Relaxed surfaces of Sc2GeO5 (C2/c)

Miller indices refer to the conventional cell with roughly a = 10.9 Å, b = 10.5 Å, c = 10.7 Å, beta = 93.5°. A slab's termination, or an adsorbate's site, needn't be the most stable one. Unless it was free, the lattice is the bulk crystal's, which may come from another functional.

A (100) slab (12 Ge, 60 O and 24 Sc atoms), relaxed in r2SCAN+rVV10:
96
Lattice="10.4684 0 0 0 10.6226 0 0 0 24.6204" pbc="T T F"
O 2.692 0.437 7.37
O 4.97 3.907 7.378
O 7.776 5.749 7.37
O 5.498 9.218 7.378
Sc 3.49 2.361 7.844
O 2.279 3.966 7.789
Sc 6.978 7.672 7.844
O 8.19 9.278 7.789
Ge 6.34 4.846 7.943
Ge 4.128 10.157 7.943
Sc 6.954 0.252 7.995
Sc 3.514 5.563 7.995
O 8.079 1.82 8.077
O 2.39 7.132 8.077
O 5.076 1.046 8.203
O 5.392 6.357 8.203
O 7.126 4.172 9.338
O 3.342 9.484 9.338
Sc 1.565 0.104 9.399
O 9.932 3.517 9.412
Sc 8.903 5.415 9.399
O 0.536 8.828 9.412
Ge 8.98 2.036 9.537
Ge 1.488 7.347 9.537
O 2.505 2.037 9.586
Sc 1.445 3.942 9.648
O 7.963 7.348 9.586
Sc 9.024 9.253 9.648
O 10.034 0.608 9.657
O 0.434 5.919 9.657
O 3.217 5.119 9.957
O 7.251 10.43 9.957
O 8.086 2.238 11.066
O 2.383 7.549 11.066
O 4.769 0.454 11.339
Sc 6.776 3.883 11.321
O 5.699 5.766 11.339
Sc 3.692 9.194 11.321
O 2.116 0.05 11.357
Ge 4.12 5.024 11.448
O 8.352 5.362 11.357
Ge 6.348 10.336 11.448
Sc 3.301 1.845 11.547
O 4.739 3.352 11.508
Sc 7.168 7.157 11.547
O 5.73 8.664 11.508
O 1.864 3.446 11.698
O 8.604 8.758 11.698
O 7.098 0.243 12.922
O 3.37 5.555 12.922
O 9.973 0.337 13.112
Sc 8.535 1.844 13.073
O 0.495 5.649 13.112
Sc 1.934 7.156 13.073
Ge 1.114 3.976 13.173
Ge 9.355 9.288 13.173
O 10.004 3.235 13.281
O 7.35 3.639 13.263
Sc 8.926 5.118 13.3
O 0.465 8.547 13.281
O 3.118 8.951 13.263
Sc 1.542 10.429 13.3
O 2.852 1.452 13.555
O 7.617 6.763 13.555
O 2.017 3.882 14.663
O 8.452 9.193 14.663
O 7.739 1.653 15.035
O 4.8 3.082 14.963
Sc 3.79 5.059 14.973
O 2.729 6.964 15.035
O 5.668 8.393 14.963
Sc 6.679 10.37 14.973
Ge 3.746 1.654 15.083
Ge 6.722 6.965 15.083
O 4.698 0.173 15.208
Sc 6.799 3.586 15.221
O 5.77 5.484 15.208
Sc 3.669 8.897 15.221
O 8.576 4.829 15.282
O 1.892 10.14 15.282
O 10.31 2.644 16.417
O 0.158 7.955 16.417
O 2.844 1.869 16.543
O 7.624 7.181 16.543
Sc 1.72 3.438 16.625
Sc 8.748 8.749 16.625
Ge 9.362 4.155 16.677
Ge 1.106 9.467 16.677
Sc 8.724 1.329 16.776
O 2.956 5.035 16.832
Sc 1.744 6.64 16.776
O 7.513 10.346 16.832
O 0.264 5.094 17.242
O 10.204 10.406 17.242
O 7.927 3.252 17.25
O 2.542 8.564 17.25

A (20-1) slab (18 Ge, 90 O and 36 Sc atoms), relaxed in r2SCAN+rVV10:
144
Lattice="10.4684 0 0 5.2342 11.6458 0 0 0 29.8056" pbc="T T F"
O 2.276 4.69 7.527
O 10.82 6.996 7.481
O 7.629 0.706 7.593
O 7.899 8.52 7.551
O 5.584 10.36 7.837
Sc 8.949 6.937 8.142
Sc 14.202 10.907 8.111
O 4.857 1.809 8.248
Sc 3.254 3.125 8.195
Ge 11.657 5.762 8.376
O 7.576 5.475 8.639
Ge 6.75 9.301 8.578
O 2.24 1.555 8.736
Ge 6.454 1.199 8.757
O 13.347 9.279 8.77
O 10.225 5.023 9.093
Sc 3.687 0.222 9.331
O 5.818 8.041 9.445
Sc 8.622 3.954 9.498
Sc 3.798 7.652 9.57
O 11.006 11.433 9.643
O 12.573 6.475 9.741
O 7.648 10.308 9.776
O 7.118 2.407 9.864
O 13.929 11.477 10.047
O 10.011 2.439 10.102
O 2.897 3.695 10.079
O 8.532 7.518 10.067
Sc 6.783 6.33 10.294
O 4.795 5.787 10.358
Sc 12.401 10.052 10.471
Sc 1.567 2.146 10.579
Ge 9.412 1.062 11.033
O 10.971 8.717 10.95
O 3.188 0.811 11.134
Ge 3.824 4.627 11.242
O 7.784 4.596 11.207
O 13.638 8.397 11.265
Ge 9.406 8.102 11.434
O 0.53 0.518 11.542
Sc 12.066 7.043 11.744
Sc 7.208 10.775 11.838
Sc 6.75 2.839 11.926
O 4.789 3.4 12.046
O 10.038 6.682 12.297
O 8.458 1.658 12.353
O 2.863 5.521 12.396
O 7.123 6.856 12.378
O 8.63 9.298 12.428
O 2.058 2.835 12.514
O 12.89 10.635 12.468
O 5.746 9.458 12.567
O 5.76 1.103 12.847
Sc 3.792 1.651 12.907
Sc 8.553 5.362 12.975
Sc 14.17 9.103 13.097
O 10.017 3.997 13.374
Ge 6.37 8.022 13.424
O 12.601 7.75 13.618
O 8.002 11.55 13.643
O 7.363 3.697 13.692
Ge 11.984 11.541 13.666
Ge 11.593 3.41 13.861
O 4.795 7.45 13.952
Sc 8.917 2.374 14.284
Sc 3.306 6.123 14.387
Sc 9.001 9.819 14.452
O 10.975 10.343 14.474
O 10.96 1.991 14.733
O 7.269 8.618 14.794
O 7.658 0.801 14.87
O 3.375 2.157 14.903
O 12.328 4.6 14.903
O 8.045 5.956 14.935
O 13.668 9.785 15.011
O 4.743 4.766 15.072
O 9.962 8.06 15.331
Sc 1.928 0.634 15.419
Sc 11.935 8.584 15.353
Sc 6.785 4.383 15.522
Ge 4.11 3.347 15.944
O 5.673 10.952 15.854
O 8.34 3.06 16.114
Ge 8.953 6.861 16.139
O 12.935 6.853 16.163
O 8.336 10.653 16.187
O 5.686 2.76 16.432
Ge 14.567 10.381 16.382
Sc 6.767 9.3 16.708
Sc 7.15 1.395 16.831
Sc 11.911 5.106 16.898
O 9.942 5.654 16.959
O 4.723 8.945 17.238
O 3.176 3.922 17.292
O 8.047 7.767 17.338
O 2.371 1.236 17.409
O 12.306 9.105 17.377
O 13.813 11.547 17.428
O 5.664 0.075 17.508
O 7.245 5.099 17.453
O 10.913 3.356 17.76
Sc 8.953 3.918 17.879
Sc 13.729 7.628 17.967
Sc 8.871 11.36 18.062
O 4.704 6.239 18.264
Ge 11.531 10.301 18.371
O 7.299 10.006 18.541
Ge 1.41 2.13 18.564
O 7.919 2.161 18.599
O 12.515 5.946 18.672
Ge 6.29 5.695 18.773
O 9.965 9.686 18.855
Sc 3.667 4.611 19.227
Sc 8.536 8.351 19.334
O 0.44 0.97 19.448
Sc 8.92 0.427 19.512
O 2.337 3.062 19.726
O 5.691 4.318 19.703
O 12.405 10.885 19.738
O 7.008 6.926 19.758
O 8.585 4.349 19.941
O 13.288 8.095 20.03
O 3.13 0.281 20.065
O 9.931 6.97 20.162
Sc 6.67 10.751 20.236
Sc 7.081 2.803 20.307
O 15.119 10.361 20.36
Sc 12.016 6.535 20.475
O 5.477 1.734 20.713
Ge 9.248 5.558 21.049
O 7.59 9.123 21.035
O 2.994 5.202 21.07
O 8.127 1.282 21.166
Ge 14.187 9.102 21.227
Ge 4.045 0.995 21.429
Sc 1.981 3.632 21.611
O 10.846 4.948 21.557
Sc 6.735 7.496 21.695
Sc 11.988 11.465 21.663
O 4.884 8.042 21.969
O 8.074 6.051 22.213
O 2.958 2.067 22.279
O 13.038 9.883 22.254
O 10.117 11.407 22.325

A (310) slab (18 Ge, 90 O and 36 Sc atoms), relaxed in r2SCAN+rVV10:
144
Lattice="10.6226 0 0 -0.3243 16.6175 0 0 0 26.1475" pbc="T T F"
O -0.039 7.066 8.427
O 3.295 12.714 8.417
O 0.079 1.856 8.628
O 7.017 1 8.692
O 3.692 7.466 8.673
O 3.274 2.44 8.872
O 10.05 13.269 8.899
O 7.006 12.322 8.951
Sc 9.2 0.524 9.09
Sc 1.937 6.457 9.078
O 6.794 7.31 9.115
O 3.405 16.347 9.103
Sc 1.905 1.033 9.204
O 0.474 10.752 9.215
Sc 5.071 11.567 9.166
Ge 5.477 0.239 9.322
Ge 1.955 11.758 9.285
O 0.206 16.056 9.313
Ge 9.678 5.836 9.415
Sc 5.15 6.231 9.376
Sc 8.912 11.71 9.351
O 8.702 4.349 9.46
O 5.645 4.123 9.616
O 8.551 9.661 9.563
O 3.31 5.148 9.671
O 3.198 10.598 9.717
O 5.53 15.187 9.677
O 0.59 5 9.822
O 5.629 9.733 9.828
Sc 10.436 8.739 9.92
Sc 3.562 14.286 9.904
O 8.397 15.286 9.898
Ge 3.964 3.555 9.978
Ge 10.074 14.615 9.976
Sc 7.091 2.766 10.124
Ge 7.091 8.738 10.052
Sc 10.444 3.16 10.157
Sc 3.677 8.766 10.231
O 1.768 13.12 10.379
Sc 6.904 13.869 10.355
O 9.147 7.074 10.514
O 1.701 7.887 10.452
O 5.415 1.472 10.565
O 8.901 1.761 10.599
O 4.99 12.861 10.628
O 1.429 2.024 10.933
O 4.853 7.255 11.107
O 8.489 12.655 11.122
O 3.867 3.327 11.728
O -0.095 14.558 11.687
O 7.28 8.554 11.816
O 10.362 8.893 11.976
O 3.333 14.461 11.96
O 6.997 2.74 12.203
O 10.087 3.508 12.263
O 3.131 9.143 12.284
Sc 1.506 13.284 12.386
O 6.493 14.17 12.443
Sc 5.046 1.753 12.545
Sc 8.879 7.376 12.491
Sc 1.511 7.791 12.582
Ge 1.651 1.831 12.664
Sc 8.887 1.827 12.71
Sc 4.761 12.999 12.67
O 0.133 6.323 12.765
Ge 4.679 6.988 12.818
Ge 8.977 12.538 12.798
O 3.103 0.852 12.856
O 0.021 11.909 12.879
O 2.918 11.948 12.954
O 8.14 16.465 13.007
O 0.212 0.937 13.14
O 3.018 6.412 13.093
O 5.335 10.99 13.055
O 5.434 5.454 13.193
Ge 9.998 4.864 13.35
O 8.331 5.493 13.269
Ge 3.674 10.414 13.33
O 5.249 16.55 13.292
O 8.22 11.079 13.383
Sc 10.088 15.575 13.438
Sc 3.591 4.403 13.477
Ge 6.701 15.571 13.484
Sc 6.842 9.611 13.566
Sc 3.306 15.649 13.602
O 1.859 3.232 13.705
Sc 10.096 10.026 13.656
Sc 6.846 4.119 13.762
O 5.221 8.259 13.863
O 8.888 13.894 13.884
O 1.356 14.662 13.945
O 5.019 2.942 14.187
O 8.613 8.509 14.171
O 1.073 8.848 14.331
O 4.485 14.075 14.419
O 8.447 2.844 14.46
O 10.486 4.747 15.026
O 3.499 10.147 15.04
O 6.924 15.378 15.214
O 3.363 4.541 15.519
O 10.074 15.641 15.549
O 9.828 10.328 15.633
O 2.938 15.93 15.582
O 6.651 9.515 15.696
Sc 1.448 3.533 15.793
O 6.584 4.282 15.768
Sc 4.675 8.636 15.917
Sc 8.531 14.242 15.99
Sc 1.262 14.636 16.024
Ge 1.261 8.664 16.095
O 10.577 2.116 16.249
Ge 8.901 2.787 16.171
Sc 4.79 3.116 16.244
Sc 8.539 8.663 16.228
Ge 4.388 13.847 16.17
O 2.723 7.669 16.32
O 7.762 12.402 16.325
O 5.155 6.804 16.431
O 2.822 2.215 16.47
O 5.042 12.254 16.477
O 2.707 13.279 16.532
O 10.424 7.741 16.585
Ge 9.297 11.567 16.733
O 10.273 13.053 16.688
Ge 3.2 0.545 16.825
O 8.147 1.346 16.834
Sc 10.063 5.692 16.796
Sc 3.202 11.171 16.772
Ge 6.398 5.644 16.862
O 7.878 6.65 16.932
Sc 6.448 16.369 16.943
O 4.948 1.055 17.045
Sc 3.281 5.835 16.981
O 1.558 10.092 17.033
Sc 10.099 0.261 17.057
Sc 6.415 10.945 17.069
O 8.925 4.133 17.249
O 1.346 5.08 17.196
O 5.079 14.962 17.276
O 4.661 9.936 17.474
O 8.273 15.546 17.519
O 1.335 16.402 17.456
O 5.058 4.688 17.731
O 8.391 10.336 17.721

A (023) slab (24 Ge, 120 O and 48 Sc atoms), relaxed in r2SCAN+rVV10:
192
Lattice="10.8949 0 0 -4.815 18.9476 0 0 0 26.9589" pbc="T T F"
O 0.294 4.669 7.808
O 4.223 17.23 7.82
O -2.753 17.444 7.771
O -3.146 13.433 8.269
O -0.022 0.548 8.413
O 2.527 11.178 8.44
O 2.503 7.212 8.524
O 0.726 13.875 8.465
O 4.053 0.963 8.569
O 6.025 11.229 8.56
O 4.713 13.796 8.61
Sc 1.934 0.262 8.676
O 7.935 0.896 8.702
O -1.475 6.769 8.742
O -0.893 11.279 8.708
Ge 4.551 18.705 8.69
O 6.404 7.268 8.752
Sc 2.625 13.046 8.822
Sc -1.243 13.218 8.793
Sc 0.533 6.473 8.908
O 0.391 8.733 8.861
Ge 6.233 12.921 8.926
Sc 2.384 9.337 8.963
Sc 5.888 0.467 9.078
O 1.909 2.436 9.096
Ge 0.555 3.586 9.122
Sc 4.311 6.846 9.159
Sc 6.287 9.456 9.168
Sc 4.604 15.869 9.247
Ge -2.734 16.47 9.203
O -1.317 15.428 9.267
Sc 0.74 15.645 9.347
Ge 7.883 6.547 9.426
Ge -0.919 9.723 9.365
O 4.359 8.893 9.459
Sc 3.859 2.744 9.555
Sc 7.975 2.854 9.611
O 8.32 9.217 9.614
O 2.676 15.314 9.616
O 7.616 4.805 9.731
O 6.684 15.686 9.742
O 4.154 4.786 9.815
O 9.997 2.864 9.904
O 5.942 2.227 9.965
O 1.103 4.919 10.163
O 0.864 17.834 10.268
O -2.57 17.909 10.325
O 4.587 17.897 10.277
O 6.379 13.009 10.736
O 2.523 12.924 10.826
O -1.158 13.01 10.846
O 2.265 9.264 11.085
O 4.418 6.957 11.243
O 7.878 6.951 11.207
O 6.234 9.642 11.246
O 0.497 7.077 11.305
O -0.606 9.688 11.295
O 0.606 15.171 11.321
O 4.617 15.423 11.455
O 3.863 2.46 11.574
O 7.897 2.882 11.63
Ge 4.287 5.234 11.556
Sc 4.276 8.985 11.607
Sc 8.091 8.957 11.702
Sc 2.709 14.878 11.658
Sc 6.537 14.884 11.704
Ge -0.919 14.482 11.798
Ge 0.821 8.669 11.879
O -2.34 15.442 11.937
Sc 9.923 2.575 12.022
O 1.007 3.007 11.984
Sc 7.833 5.033 11.97
Sc 5.945 2.442 12.108
O 5.785 4.528 12.106
Sc 0.854 5.222 12.111
Ge 1.071 17.784 12.052
O 4.198 11.065 12.18
Sc 6.249 11.621 12.19
Sc 4.583 17.443 12.192
Ge 2.747 12.034 12.308
O 2.529 16.867 12.322
Sc -2.467 17.521 12.349
O -1.111 4.653 12.405
Sc -0.782 11.65 12.372
O -2.7 10.969 12.525
Ge 2.438 2.269 12.591
O 2.915 4.964 12.581
O 6.119 0.487 12.692
O 9.514 0.561 12.657
O 6.507 16.821 12.717
O 2.208 0.55 12.798
O 1.236 11.278 12.757
O -0.387 17.252 12.87
O 6.475 13.448 13.328
O 2.968 13.497 13.307
O -0.702 13.582 13.296
O 0.87 8.693 13.631
O 4.377 8.644 13.652
O 8.046 8.558 13.663
O 7.732 4.888 14.089
O 9.952 2.643 14.16
O 0.838 5.319 14.242
O 6.109 10.863 14.202
O 2.645 2.632 14.302
O 6.04 2.706 14.267
Ge 9.721 0.924 14.368
O -0.85 11.171 14.434
O 4.43 17.176 14.378
Sc -1.083 4.619 14.61
O 4.815 5.274 14.637
Sc 8.127 10.49 14.587
O -2.439 17.488 14.554
Ge 4.598 10.107 14.651
Sc 2.762 4.698 14.767
Sc 1.095 10.519 14.769
O 3.147 11.075 14.779
Sc 6.491 16.919 14.848
Sc 2.237 0.618 14.937
Sc 6.215 0.751 14.851
Ge 6.273 4.356 14.907
O 1.56 17.612 14.853
O 0.258 0.186 14.975
O -1.21 6.699 15.022
Sc -0.488 17.108 14.989
Ge 6.523 13.471 15.08
Ge 8.264 7.658 15.161
O 4.262 0.311 15.329
Sc 0.808 7.257 15.255
Sc 4.636 7.262 15.301
Sc -0.747 13.184 15.257
O 8.297 0.732 15.385
Sc 3.069 13.155 15.351
Ge 3.058 16.907 15.403
O 2.728 6.717 15.504
O 6.738 6.969 15.638
O -2.944 12.453 15.663
O 1.111 12.499 15.712
O 6.848 15.063 15.654
O 2.927 15.184 15.716
O -0.533 15.189 15.752
O 5.08 12.876 15.874
O 8.503 9.131 16.113
O 4.822 9.216 16.133
O 0.966 9.132 16.223
O -0.981 4.232 16.634
O 2.757 4.243 16.682
O 6.481 4.306 16.691
O 6.242 17.221 16.796
O 6.218 0.966 16.994
O 2.163 0.329 17.055
O 3.191 17.355 17.144
O 0.661 6.455 17.217
O -0.271 17.335 17.228
Sc 4.185 0.338 17.348
O 4.669 6.826 17.343
O -0.975 12.924 17.345
Sc 8.301 0.449 17.404
O 2.986 13.247 17.499
Ge -0.538 15.593 17.533
Sc 6.604 6.496 17.612
Ge -2.631 12.418 17.594
Sc 2.741 6.272 17.712
O 8.662 6.713 17.692
Ge -0.817 5.671 17.756
Sc 1.058 12.684 17.79
Sc 3.034 15.295 17.8
Ge -4.105 18.555 17.837
O 10.251 0.756 17.863
Sc 6.272 2.726 17.881
Ge 1.112 9.22 18.033
Sc 4.961 12.804 17.996
Sc 4.72 9.094 18.137
O 6.954 13.407 18.098
Sc 6.812 15.667 18.051
Sc 8.587 8.923 18.166
O 0.941 14.872 18.207
O -2.075 15.371 18.217
O 4.225 2.297 18.257
Sc -0.669 2.931 18.283
Ge 2.793 3.435 18.269
O 2.632 8.344 18.349
O -2.657 10.862 18.25
O 8.107 2.23 18.39
O 1.32 10.911 18.398
O 4.842 14.929 18.435
O 1.287 2.645 18.546
O 6.619 8.266 18.494
O 4.818 10.962 18.519
O -0.404 8.708 18.69
O 3.122 4.91 19.139
O -0.797 4.697 19.188
O -3.844 17.471 19.151

A (001) slab (6 Ge, 30 O and 12 Sc atoms), relaxed in r2SCAN+rVV10:
48
Lattice="7.5546 0 0 -0.3015 7.5486 0 0 0 24.5658" pbc="T T F"
O 2.141 2.469 7.159
Sc 1.04 4.113 7.723
O 6.735 5.002 7.699
O 4.235 0.234 7.845
Sc 5.818 6.741 7.91
Ge 3.44 1.799 8.058
O 2.242 5.401 8.32
O 7.536 0.38 8.362
O 4.649 2.923 8.477
O 0.212 3.048 9.284
Sc 5.912 4.049 9.454
Sc 3.1 6.612 9.521
O 2.454 1.191 9.633
Ge 0.628 1.383 9.602
O 5.091 6.008 9.619
O -0.012 0.779 11.121
O 4.992 3.168 11.132
O 2.25 5.698 11.121
O 7.026 5.074 11.151
O 4.31 0.113 11.444
Sc 5.85 6.793 11.527
Sc 3.393 1.901 11.66
O 1.558 2.959 11.747
Ge 1.025 4.631 11.808
Ge 5.316 3.794 12.758
O 4.783 5.466 12.819
Sc 2.948 6.524 12.905
Sc 0.491 1.632 13.039
O 2.333 0.763 13.122
O 6.655 0.097 13.445
O 4.091 2.727 13.445
O 6.87 3.351 13.415
O 1.349 5.257 13.434
O 1.25 2.417 14.947
O 3.887 7.234 14.933
Sc 3.241 1.813 15.045
Ge 5.713 7.042 14.963
Sc 0.429 4.376 15.112
O 6.129 5.377 15.281
O 1.692 5.502 16.089
O 6.661 0.496 16.204
O 4.099 3.024 16.245
Ge 2.901 6.626 16.508
O 2.407 0.643 16.721
Sc 0.523 1.683 16.656
Sc 5.301 4.312 16.843
O 7.16 3.423 16.867
O 4.2 5.956 17.407

A (310) slab (18 Ge, 90 O and 36 Sc atoms), relaxed in r2SCAN+rVV10:
144
Lattice="10.6226 0 0 -0.3243 16.6175 0 0 0 24.5807" pbc="T T F"
O 0.34 0.288 7.649
O 3.547 5.887 7.596
O 7.553 11.473 7.781
O 4.022 0.636 7.926
O 0.167 11.899 7.884
O 7.209 5.666 8.085
O 10.252 6.538 8.098
O 3.79 11.784 8.249
O 7.103 0.559 8.336
Sc 9.165 10.575 8.262
Sc 1.952 16.263 8.314
O 0.758 3.956 8.369
Sc 5.345 4.809 8.374
O 0.414 9.336 8.43
Ge 2.234 4.927 8.47
Sc 9.078 5.015 8.531
Sc 1.718 10.86 8.507
O 3.291 14.708 8.499
O 5.574 8.63 8.626
Sc 5.185 16.053 8.572
O 8.784 14.275 8.744
Ge 9.732 15.751 8.699
O 8.843 2.944 8.792
O 3.188 9.405 8.838
Ge 4.772 10.202 8.822
O 3.495 3.794 8.926
O 5.737 14.003 8.857
O 8.587 8.628 9.038
Sc 0.151 2.029 9.141
O 5.944 2.983 9.054
Sc 3.719 7.417 9.128
Ge 10.243 7.926 9.124
Ge 4.122 13.327 9.155
O 0.633 14.972 9.249
Ge 7.41 1.986 9.282
Sc 7.297 12.678 9.254
Sc 7.061 7.302 9.437
Sc 4.007 1.977 9.453
Sc -0.121 13.108 9.488
O 2.017 6.27 9.578
O 9.466 0.395 9.732
O 2.039 1.127 9.676
O 5.255 6.163 9.803
O 5.721 11.157 9.892
O 9.054 11.681 9.937
O 1.527 11.999 10.162
O 5.138 0.419 10.318
O 8.608 5.972 10.274
O 0.142 7.818 10.807
O 3.965 13.206 10.904
O 7.574 1.775 11.044
O 0.079 2.167 11.196
O 3.593 7.67 11.178
O 3.482 2.4 11.504
O 7.075 12.634 11.511
Sc 1.747 6.538 11.574
O 6.678 7.568 11.554
O 10.202 13.409 11.594
Sc 9.223 0.637 11.73
Sc 1.856 1.069 11.808
Sc 5.177 11.662 11.807
Ge 9.205 5.806 11.909
Sc 5.033 6.301 11.871
O 3.177 10.726 11.945
Ge 1.71 11.689 11.893
O 0.253 5.179 12.001
Sc 8.929 11.737 11.983
O 0.159 16.244 12.047
Ge 5.016 0.245 12.051
O 3.195 5.212 12.133
O 5.644 4.295 12.255
O 8.412 9.778 12.271
O 0.265 10.791 12.31
O 3.032 16.274 12.326
O 5.482 15.357 12.448
Ge 3.985 3.706 12.53
O 8.518 4.325 12.533
Sc 10.37 8.832 12.598
O 5.499 9.843 12.636
O 8.424 15.39 12.579
Ge 6.966 8.879 12.687
Sc 3.644 14.268 12.71
Ge 10.094 14.763 12.671
Sc 7.145 2.882 12.773
Sc 3.5 8.907 12.774
Sc 10.4 3.314 12.85
O 9.097 7.16 12.986
O 1.999 13.001 13.026
Sc 6.93 14.031 13.006
O 5.519 1.551 13.077
O 1.601 7.935 13.07
O 8.922 1.784 13.384
O 5.084 12.898 13.403
O 1.427 2.177 13.536
O 4.712 7.363 13.677
O 8.535 12.751 13.774
O 3.863 3.532 14.262
O 0.068 14.597 14.306
O 7.15 8.57 14.419
O 10.245 8.887 14.644
O 2.955 9.411 14.688
O 10.157 3.556 14.849
O 3.422 14.406 14.778
O 6.962 2.825 14.905
O 6.659 14.299 15.002
Sc 4.994 1.974 15.127
Sc 8.798 7.461 15.092
Sc 1.616 13.266 15.144
Ge 1.591 1.965 15.299
O 8.044 5.596 15.331
Sc 1.38 7.89 15.327
Sc 8.85 1.923 15.44
Ge 4.554 7.242 15.425
O 3.057 0.968 15.527
O 0.089 11.941 15.542
Ge 9.056 12.642 15.456
Sc 4.958 13.152 15.453
O 5.506 0.157 15.655
O 2.94 6.566 15.723
O 5.489 11.164 15.743
O 0.158 1.007 15.788
O -0.107 6.294 15.837
Ge 3.905 10.367 15.758
Ge 9.567 4.818 15.882
Sc 3.491 4.516 16.009
O 3.103 11.938 15.954
Sc 10.221 15.553 16.05
O 5.386 5.861 16.082
Sc 6.959 9.709 16.074
Ge 6.442 15.641 16.111
O 1.898 3.392 16.245
O 8.262 11.233 16.151
Sc 3.332 15.759 16.206
O 7.919 16.612 16.212
Sc 6.725 4.305 16.267
O 4.887 8.784 16.331
Sc 10.134 9.993 16.319
O 9.047 14.031 16.483
O 1.467 14.903 16.496
O 4.979 3.316 16.654
O 8.51 8.669 16.697
O 1.124 9.096 16.799
O 8.661 3.663 16.932
O 5.129 14.682 16.985

A (100) slab (18 Ge, 90 O and 36 Sc atoms), relaxed in r2SCAN+rVV10 with the first 68 atoms held:
144
Lattice="10.4684 0 0 0 10.6226 0 0 0 30.0582" pbc="T T F"
O 2.117 0.038 11.401
Ge 4.119 5.024 11.41
O 8.351 5.349 11.401
Ge 6.35 10.335 11.41
Sc 3.298 1.843 11.512
O 4.747 3.358 11.508
Sc 7.17 7.155 11.512
O 5.721 8.67 11.508
O 1.86 3.434 11.733
O 8.608 8.745 11.733
O 7.094 0.256 12.888
O 3.374 5.567 12.888
O 9.982 0.331 13.112
Sc 8.532 1.846 13.108
O 0.487 5.643 13.112
Sc 1.936 7.158 13.108
O 7.351 3.652 13.22
Ge 1.116 3.977 13.211
O 3.117 8.963 13.22
Ge 9.353 9.288 13.211
Sc 8.915 5.097 13.345
Sc 1.554 10.408 13.345
O 10.007 3.228 13.364
O 0.462 8.539 13.364
O 2.814 1.453 13.541
O 7.655 6.764 13.541
O 2.029 3.86 14.686
O 8.439 9.171 14.686
O 4.727 3.126 14.888
Sc 3.766 5.091 14.907
O 5.741 8.437 14.888
Sc 6.703 10.402 14.907
Ge 3.723 1.683 15.029
O 7.714 1.683 15.029
O 2.755 6.994 15.029
Ge 6.745 6.994 15.029
O 4.727 0.239 15.17
Sc 6.703 3.586 15.151
O 5.741 5.551 15.17
Sc 3.766 8.897 15.151
O 8.439 4.817 15.373
O 2.029 10.128 15.373
O 2.814 1.913 16.517
O 7.655 7.224 16.517
O 10.007 0.137 16.694
Sc 1.554 3.58 16.714
O 0.462 5.449 16.694
Sc 8.915 8.891 16.714
Ge 9.353 4.7 16.848
O 3.117 5.025 16.838
Ge 1.116 10.011 16.848
O 7.351 10.336 16.838
Sc 8.532 1.519 16.95
O 9.982 3.034 16.946
Sc 1.936 6.83 16.95
O 0.487 8.345 16.946
O 7.094 3.109 17.17
O 3.374 8.421 17.17
O 8.608 5.243 18.326
O 1.86 10.554 18.326
Sc 3.298 1.522 18.546
Sc 7.17 6.833 18.546
O 4.747 0.007 18.55
Ge 6.35 3.653 18.648
O 5.721 5.318 18.55
Ge 4.119 8.964 18.648
O 2.117 3.327 18.658
O 8.351 8.639 18.658
O 2.701 0.444 7.355
O 4.97 3.904 7.373
O 7.767 5.755 7.355
O 5.499 9.215 7.373
Sc 3.489 2.354 7.837
O 2.271 3.951 7.789
Sc 6.979 7.666 7.837
O 8.198 9.263 7.789
Ge 6.34 4.849 7.935
Ge 4.129 10.16 7.935
Sc 6.965 0.243 7.974
Sc 3.504 5.554 7.974
O 8.089 1.81 8.076
O 2.379 7.121 8.076
O 5.084 1.043 8.199
O 5.384 6.354 8.199
O 7.138 4.176 9.325
O 3.33 9.487 9.325
Sc 1.559 0.09 9.428
O 9.933 3.506 9.422
Sc 8.91 5.401 9.428
O 0.536 8.818 9.422
Ge 8.98 2.024 9.544
Ge 1.488 7.335 9.544
O 2.497 2.025 9.588
O 7.971 7.336 9.588
O 10.035 0.595 9.664
Sc 1.44 3.931 9.662
O 0.434 5.907 9.664
Sc 9.029 9.243 9.662
O 3.207 5.105 9.934
O 7.262 10.416 9.934
O 8.089 2.229 11.067
O 2.379 7.541 11.067
O 4.773 0.46 11.302
Sc 6.781 3.877 11.305
O 5.696 5.771 11.302
Sc 3.688 9.188 11.305
O 4.773 2.905 18.756
Sc 3.688 4.8 18.753
O 5.696 8.217 18.756
Sc 6.781 10.111 18.753
O 8.089 1.136 18.991
O 2.379 6.447 18.991
O 7.262 3.572 20.124
O 3.207 8.883 20.124
O 10.035 2.77 20.395
Sc 9.029 4.745 20.397
O 0.434 8.081 20.395
Sc 1.44 10.057 20.397
O 2.497 1.341 20.47
Ge 8.98 1.342 20.514
Ge 1.488 6.653 20.514
O 7.971 6.652 20.47
Sc 1.559 3.275 20.63
O 0.536 5.17 20.637
Sc 8.91 8.586 20.63
O 9.933 10.482 20.637
O 3.33 4.501 20.733
O 7.138 9.812 20.733
O 5.084 2.322 21.859
O 5.384 7.633 21.859
O 8.089 1.556 21.982
O 2.379 6.867 21.982
Sc 6.965 3.122 22.084
Ge 4.129 3.828 22.123
Sc 3.504 8.433 22.084
Ge 6.34 9.139 22.123
Sc 3.489 1.011 22.221
Sc 6.979 6.322 22.221
O 8.198 4.725 22.269
O 2.271 10.037 22.269
O 2.701 2.921 22.703
O 5.499 4.773 22.685
O 7.767 8.233 22.703
O 4.97 10.084 22.685
